Relaxed structures from a DFT study of the reaction AsH3(g) → AsH2* + H* (dissociative adsorption) at the two atoms of one dimer (bare Si and bare Si) on clean Si(001)-2×1, with one Sn atom in the nearest like top site that isn't bonded to the site

They can include metastable forms and reference structures, such as a clean host or a free molecule. Learned potentials proposed many of the starting structures, and made any amorphous part.

A slab (AsH35Si111Sn), relaxed in r2SCAN+rVV10 with the first 64 atoms held:
148
Lattice="15.3748 0 0 0 15.3748 0 0 0 25" pbc="T T F"
H 1.922 0.789 6
H 5.766 0.789 6
H 9.609 0.789 6
H 13.453 0.789 6
H 1.922 3.055 6
H 5.766 3.055 6
H 9.609 3.055 6
H 13.453 3.055 6
H 1.922 4.633 6
H 5.766 4.633 6
H 9.609 4.633 6
H 13.453 4.633 6
H 1.922 6.899 6
H 5.766 6.899 6
H 9.609 6.899 6
H 13.453 6.899 6
H 1.922 8.476 6
H 5.766 8.476 6
H 9.609 8.476 6
H 13.453 8.476 6
H 1.922 10.742 6
H 5.766 10.742 6
H 9.609 10.742 6
H 13.453 10.742 6
H 1.922 12.32 6
H 5.766 12.32 6
H 9.609 12.32 6
H 13.453 12.32 6
H 1.922 14.586 6
H 5.766 14.586 6
H 9.609 14.586 6
H 13.453 14.586 6
Si 1.922 1.922 6.968
Si 5.766 1.922 6.968
Si 9.609 1.922 6.968
Si 13.453 1.922 6.968
Si 1.922 5.766 6.968
Si 5.766 5.766 6.968
Si 9.609 5.766 6.968
Si 13.453 5.766 6.968
Si 1.922 9.609 6.968
Si 5.766 9.609 6.968
Si 9.609 9.609 6.968
Si 13.453 9.609 6.968
Si 1.922 13.453 6.968
Si 5.766 13.453 6.968
Si 9.609 13.453 6.968
Si 13.453 13.453 6.968
Si 0 1.922 8.327
Si 3.844 1.922 8.327
Si 7.687 1.922 8.327
Si 11.531 1.922 8.327
Si 0 5.766 8.327
Si 3.844 5.766 8.327
Si 7.687 5.766 8.327
Si 11.531 5.766 8.327
Si 0 9.609 8.327
Si 3.844 9.609 8.327
Si 7.687 9.609 8.327
Si 11.531 9.609 8.327
Si 0 13.453 8.327
Si 3.844 13.453 8.327
Si 7.687 13.453 8.327
Si 11.531 13.453 8.327
Si 7.675 0.005 9.691
Si 11.582 0.002 9.69
Si 3.868 3.844 9.686
Si 7.63 3.844 9.686
Si 11.549 3.844 9.684
Si 15.315 3.844 9.678
Si 3.907 7.691 9.679
Si 7.675 7.682 9.691
Si 11.582 7.685 9.69
Si 15.359 7.689 9.682
Si 3.86 11.531 9.684
Si 7.618 11.531 9.676
Si 11.544 11.531 9.682
Si 15.309 11.531 9.678
Si 3.906 15.37 9.679
Si 15.36 15.373 9.682
Si 1.895 3.844 10.935
Si 9.587 3.843 10.948
Si 1.954 7.689 10.941
Si 1.888 11.531 10.935
Si 9.571 11.531 10.929
Si 1.954 15.372 10.941
Si 9.633 0.023 10.974
Si 9.633 7.665 10.974
Si 5.743 3.843 11.147
Si 13.43 3.843 11.132
Si 5.789 7.698 11.135
Si 13.482 7.691 11.13
Si 5.735 11.531 11.14
Si 13.425 11.531 11.132
Si 5.789 15.363 11.135
Si 13.482 15.37 11.13
Si 1.924 1.923 12.263
Si 9.6 1.956 12.312
Si 9.601 5.731 12.311
Si 1.925 5.764 12.263
Si 1.921 9.614 12.267
Si 9.602 9.609 12.26
Si 1.921 13.448 12.267
Si 9.601 13.453 12.259
Si 5.765 1.904 12.536
Si 13.465 1.917 12.53
Si 5.765 5.783 12.537
Si 13.466 5.769 12.53
Si 13.448 9.611 12.539
Si 13.448 13.45 12.539
Si 5.78 9.617 12.554
Si 5.78 13.445 12.554
Si 3.742 1.814 13.794
Si 11.462 1.829 13.805
Si 0.108 2.029 13.794
Si 7.762 1.974 13.819
Si 0.109 5.656 13.794
Si 7.764 5.713 13.819
Si 3.742 5.876 13.795
Si 11.462 5.86 13.806
Si 3.742 9.511 13.8
Si 11.403 9.525 13.754
Si 0.099 9.715 13.794
Si 7.804 9.762 13.82
Si 0.099 13.345 13.794
Si 7.804 13.299 13.82
Si 11.403 13.539 13.753
Si 3.742 13.553 13.801
Si 2.862 3.845 14.53
Si 0.987 7.687 14.527
Si 8.681 7.73 14.485
Si 8.681 15.332 14.485
Si 0.987 15.372 14.528
Si 10.67 3.845 14.639
Si 2.855 11.532 14.551
Si 10.662 11.532 14.756
Si 3.208 -0.001 15.247
Si 3.209 7.691 15.248
Si 10.901 7.705 15.213
Si 10.901 15.359 15.212
Si 0.635 3.842 15.253
Si 0.614 11.53 15.26
Si 8.313 11.531 15.342
Sn 8.201 3.844 15.686
H 13.424 11.54 16.601
As 11.928 11.53 16.82
H 11.77 10.363 17.747
H 11.756 12.679 17.768

A slab (AsH35Si111Sn), relaxed in r2SCAN+rVV10 with the first 64 atoms held:
148
Lattice="15.3748 0 0 0 15.3748 0 0 0 25" pbc="T T F"
H 1.922 0.789 6
H 5.766 0.789 6
H 9.609 0.789 6
H 13.453 0.789 6
H 1.922 3.055 6
H 5.766 3.055 6
H 9.609 3.055 6
H 13.453 3.055 6
H 1.922 4.633 6
H 5.766 4.633 6
H 9.609 4.633 6
H 13.453 4.633 6
H 1.922 6.899 6
H 5.766 6.899 6
H 9.609 6.899 6
H 13.453 6.899 6
H 1.922 8.476 6
H 5.766 8.476 6
H 9.609 8.476 6
H 13.453 8.476 6
H 1.922 10.742 6
H 5.766 10.742 6
H 9.609 10.742 6
H 13.453 10.742 6
H 1.922 12.32 6
H 5.766 12.32 6
H 9.609 12.32 6
H 13.453 12.32 6
H 1.922 14.586 6
H 5.766 14.586 6
H 9.609 14.586 6
H 13.453 14.586 6
Si 1.922 1.922 6.968
Si 5.766 1.922 6.968
Si 9.609 1.922 6.968
Si 13.453 1.922 6.968
Si 1.922 5.766 6.968
Si 5.766 5.766 6.968
Si 9.609 5.766 6.968
Si 13.453 5.766 6.968
Si 1.922 9.609 6.968
Si 5.766 9.609 6.968
Si 9.609 9.609 6.968
Si 13.453 9.609 6.968
Si 1.922 13.453 6.968
Si 5.766 13.453 6.968
Si 9.609 13.453 6.968
Si 13.453 13.453 6.968
Si 0 1.922 8.327
Si 3.844 1.922 8.327
Si 7.687 1.922 8.327
Si 11.531 1.922 8.327
Si 0 5.766 8.327
Si 3.844 5.766 8.327
Si 7.687 5.766 8.327
Si 11.531 5.766 8.327
Si 0 9.609 8.327
Si 3.844 9.609 8.327
Si 7.687 9.609 8.327
Si 11.531 9.609 8.327
Si 0 13.453 8.327
Si 3.844 13.453 8.327
Si 7.687 13.453 8.327
Si 11.531 13.453 8.327
Si 7.677 0.002 9.69
Si 11.585 0.001 9.689
Si 3.865 3.844 9.686
Si 7.632 3.845 9.686
Si 11.55 3.843 9.685
Si 15.313 3.845 9.681
Si 3.905 7.689 9.674
Si 7.678 7.684 9.69
Si 11.588 7.684 9.686
Si 15.356 7.689 9.682
Si 3.858 11.531 9.683
Si 7.626 11.531 9.681
Si 11.55 11.534 9.682
Si 15.308 11.531 9.683
Si 3.904 15.371 9.675
Si 15.357 15.373 9.682
Si 1.893 3.845 10.94
Si 9.589 3.851 10.949
Si 1.952 7.689 10.933
Si 1.888 11.53 10.941
Si 9.584 11.537 10.936
Si 1.952 15.373 10.936
Si 9.638 0.023 10.972
Si 9.643 7.668 10.967
Si 5.742 3.842 11.142
Si 13.428 3.847 11.139
Si 5.787 7.691 11.125
Si 13.481 7.693 11.136
Si 5.734 11.53 11.134
Si 13.422 11.529 11.145
Si 5.787 15.364 11.127
Si 13.481 15.369 11.136
Si 1.922 1.92 12.263
Si 9.599 1.956 12.303
Si 9.598 5.739 12.306
Si 1.922 5.771 12.262
Si 1.919 9.605 12.267
Si 9.612 9.618 12.253
Si 1.919 13.453 12.266
Si 9.602 13.456 12.277
Si 5.754 1.902 12.529
Si 13.46 1.917 12.534
Si 5.765 5.779 12.533
Si 13.45 5.776 12.54
Si 5.768 9.609 12.537
Si 5.762 13.448 12.544
Si 13.439 9.607 12.554
Si 13.447 13.451 12.552
Si 7.814 9.711 13.748
Si 3.738 1.807 13.795
Si 11.449 1.834 13.804
Si 0.106 2.022 13.795
Si 7.755 1.958 13.799
Si 0.104 5.665 13.796
Si 7.776 5.708 13.789
Si 3.742 5.875 13.789
Si 11.441 5.885 13.818
Si 3.743 9.504 13.792
Si 11.408 9.491 13.811
Si 0.1 9.712 13.803
Si 0.103 13.346 13.802
Si 7.777 13.307 13.815
Si 3.737 13.561 13.799
Si 11.42 13.554 13.811
Si 2.862 3.842 14.523
Si 0.987 7.688 14.546
Si 2.855 11.531 14.53
Si 10.529 11.521 14.532
Si 8.667 15.328 14.501
Si 0.995 15.372 14.535
Si 10.655 3.859 14.613
Si 8.546 7.71 14.734
Si 10.884 0.008 15.242
Si 0.638 3.843 15.241
Si 8.301 11.495 15.247
Si 3.226 7.688 15.256
Si 10.899 7.691 15.31
Si 0.633 11.529 15.256
Si 3.22 15.373 15.264
Sn 8.197 3.828 15.646
H 5.826 7.783 16.673
As 7.33 7.792 16.833
H 7.536 9.002 17.691
H 7.531 6.691 17.83

A slab (AsH35Si111Sn), relaxed in r2SCAN+rVV10 with the first 64 atoms held:
148
Lattice="15.3748 0 0 0 15.3748 0 0 0 25" pbc="T T F"
H 1.922 0.789 6
H 5.766 0.789 6
H 9.609 0.789 6
H 13.453 0.789 6
H 1.922 3.055 6
H 5.766 3.055 6
H 9.609 3.055 6
H 13.453 3.055 6
H 1.922 4.633 6
H 5.766 4.633 6
H 9.609 4.633 6
H 13.453 4.633 6
H 1.922 6.899 6
H 5.766 6.899 6
H 9.609 6.899 6
H 13.453 6.899 6
H 1.922 8.476 6
H 5.766 8.476 6
H 9.609 8.476 6
H 13.453 8.476 6
H 1.922 10.742 6
H 5.766 10.742 6
H 9.609 10.742 6
H 13.453 10.742 6
H 1.922 12.32 6
H 5.766 12.32 6
H 9.609 12.32 6
H 13.453 12.32 6
H 1.922 14.586 6
H 5.766 14.586 6
H 9.609 14.586 6
H 13.453 14.586 6
Si 1.922 1.922 6.968
Si 5.766 1.922 6.968
Si 9.609 1.922 6.968
Si 13.453 1.922 6.968
Si 1.922 5.766 6.968
Si 5.766 5.766 6.968
Si 9.609 5.766 6.968
Si 13.453 5.766 6.968
Si 1.922 9.609 6.968
Si 5.766 9.609 6.968
Si 9.609 9.609 6.968
Si 13.453 9.609 6.968
Si 1.922 13.453 6.968
Si 5.766 13.453 6.968
Si 9.609 13.453 6.968
Si 13.453 13.453 6.968
Si 0 1.922 8.327
Si 3.844 1.922 8.327
Si 7.687 1.922 8.327
Si 11.531 1.922 8.327
Si 0 5.766 8.327
Si 3.844 5.766 8.327
Si 7.687 5.766 8.327
Si 11.531 5.766 8.327
Si 0 9.609 8.327
Si 3.844 9.609 8.327
Si 7.687 9.609 8.327
Si 11.531 9.609 8.327
Si 0 13.453 8.327
Si 3.844 13.453 8.327
Si 7.687 13.453 8.327
Si 11.531 13.453 8.327
Si 7.678 0.003 9.694
Si 11.584 0.002 9.689
Si 15.357 -0.001 9.685
Si 3.874 3.844 9.688
Si 7.631 3.843 9.688
Si 11.548 3.842 9.681
Si 15.321 3.842 9.675
Si 3.906 7.69 9.678
Si 7.66 7.685 9.685
Si 11.577 7.685 9.683
Si 15.362 7.689 9.682
Si 3.868 11.53 9.688
Si 7.626 11.531 9.687
Si 11.542 11.534 9.683
Si 15.314 11.533 9.677
Si 3.904 15.37 9.676
Si 1.952 0 10.939
Si 1.898 3.843 10.934
Si 1.954 7.689 10.941
Si 1.892 11.531 10.935
Si 9.642 0.028 10.976
Si 9.59 3.848 10.951
Si 9.624 7.675 10.952
Si 9.581 11.541 10.952
Si 13.433 3.835 11.121
Si 5.78 7.69 11.141
Si 13.475 7.691 11.119
Si 13.425 11.542 11.127
Si 5.785 15.363 11.131
Si 13.477 15.372 11.138
Si 5.748 3.849 11.156
Si 5.741 11.518 11.153
Si 1.92 1.924 12.263
Si 9.596 1.96 12.315
Si 1.925 5.763 12.263
Si 9.531 5.752 12.282
Si 1.923 9.612 12.267
Si 9.54 9.607 12.256
Si 1.914 13.451 12.263
Si 9.601 13.465 12.287
Si 5.754 1.9 12.533
Si 13.458 1.921 12.538
Si 13.478 5.764 12.508
Si 13.469 9.614 12.518
Si 5.785 5.779 12.559
Si 5.788 9.601 12.568
Si 5.76 13.446 12.551
Si 13.445 13.452 12.551
Si 11.44 5.753 13.724
Si 11.419 9.603 13.723
Si 3.734 1.812 13.798
Si 11.452 1.829 13.819
Si 0.105 2.03 13.795
Si 7.753 1.953 13.808
Si 0.108 5.651 13.793
Si 7.785 5.828 13.839
Si 3.745 5.873 13.795
Si 3.743 9.504 13.8
Si 7.814 9.575 13.833
Si 0.102 9.722 13.797
Si 0.098 13.344 13.8
Si 7.774 13.316 13.826
Si 3.728 13.556 13.799
Si 11.424 13.572 13.819
Si 2.857 3.846 14.532
Si 0.981 7.687 14.522
Si 2.842 11.526 14.534
Si 10.476 11.574 14.537
Si 8.672 15.331 14.508
Si 0.983 15.373 14.532
Si 10.561 3.804 14.63
Si 10.499 7.676 14.734
Si 3.198 7.687 15.245
Si 8.275 11.468 15.209
Si 10.894 0.01 15.261
Si 0.626 3.841 15.26
Si 8.184 7.7 15.255
Si 0.614 11.532 15.267
Si 3.204 15.373 15.255
Sn 8.115 3.871 15.637
As 11.538 7.695 16.936
H 13.037 7.701 17.082
H 11.18 6.547 17.832
H 11.169 8.854 17.813
